Relaxed structures: In0.5625Al0.1875Ga0.25As/InAs0.125P0.875 on InP(001)

Each layer is strained to the substrate's lattice, and an alloy is one quasirandom cell.

A superlattice of the two layers (Al4As28Ga5In39P20), relaxed in r2SCAN:
96
Lattice="8.3226 0 0 0 8.3226 0 0 0 35.5291" pbc="T T T"
In 8.302 0.018 0.74
In 8.294 4.144 0.755
Ga 4.19 4.182 0.752
In 4.176 8.293 0.781
As 6.133 4.069 2.248
As 2.187 4.166 2.162
As 2.067 8.315 2.293
As 6.251 0.103 2.358
In 6.214 6.211 3.745
In 2.123 2.122 3.786
Al 6.203 2.121 3.751
In 2.116 6.196 3.796
As 8.208 2.196 5.175
As 4.284 2.08 5.295
As 8.302 6.141 5.28
As 4.192 6.248 5.38
Al 4.212 0.016 6.686
In 8.256 0.03 6.68
Ga 4.213 4.149 6.674
Ga 8.263 4.146 6.669
As 2.077 4.145 7.92
As 2.182 0.011 8.024
As 6.236 4.155 8.12
As 6.121 0.001 8.23
In 2.12 2.115 9.536
Al 6.208 2.11 9.535
In 2.115 6.203 9.528
Ga 6.206 6.203 9.538
As 8.222 2.081 10.902
As 8.216 6.242 10.93
As 4.268 2.195 11.026
As 4.27 6.134 11.051
In 4.223 0.018 12.486
In 8.254 0.016 12.485
Ga 4.222 4.147 12.504
In 8.272 4.146 12.481
As 2.178 4.159 13.868
As 2.078 0.001 13.953
As 6.152 4.062 14.026
As 6.238 0.102 14.136
In 2.1 2.103 15.489
Al 6.223 2.114 15.527
In 2.111 6.218 15.478
In 6.218 6.209 15.521
As 8.229 2.124 16.941
As 4.257 2.101 16.985
As 0.012 6.21 17.017
As 4.154 6.23 17.086
In 8.269 0.018 18.503
In 4.217 0.031 18.577
In 4.173 4.138 18.627
In 8.312 4.152 18.597
As 2.059 0.014 20.038
P 2.07 4.152 20.063
P 6.255 4.168 20.088
P 6.267 8.319 20.07
In 6.291 2.078 21.531
In 2.033 2.117 21.569
In 2.076 6.211 21.564
In 6.25 6.247 21.56
As 4.171 2.083 23.046
P 0.001 6.238 23.039
P 4.164 6.239 23.029
P 8.314 2.086 23.062
In 8.32 4.169 24.521
In 0.003 8.316 24.512
In 4.161 8.278 24.545
In 4.166 4.205 24.552
P 2.072 4.167 25.999
P 6.252 4.168 25.997
P 2.073 8.316 25.995
P 6.252 8.315 25.993
In 2.079 2.077 27.46
In 6.247 2.083 27.453
In 2.074 6.245 27.468
In 6.252 6.239 27.46
P 4.166 2.085 28.919
P 8.32 2.077 28.935
P 4.167 6.235 28.913
P 8.319 6.244 28.928
In 0.003 4.171 30.391
In 4.16 4.164 30.393
In 4.199 8.318 30.368
In 8.289 8.312 30.399
P 6.245 4.17 31.847
P 2.078 4.182 31.86
As 2.098 8.296 31.908
P 6.229 8.305 31.89
In 6.26 2.095 33.307
In 2.059 2.138 33.35
In 2.101 6.176 33.44
In 6.225 6.216 33.359
P 8.31 2.088 34.796
P 8.295 6.234 34.838
As 4.172 2.173 34.876
P 4.194 6.136 34.918
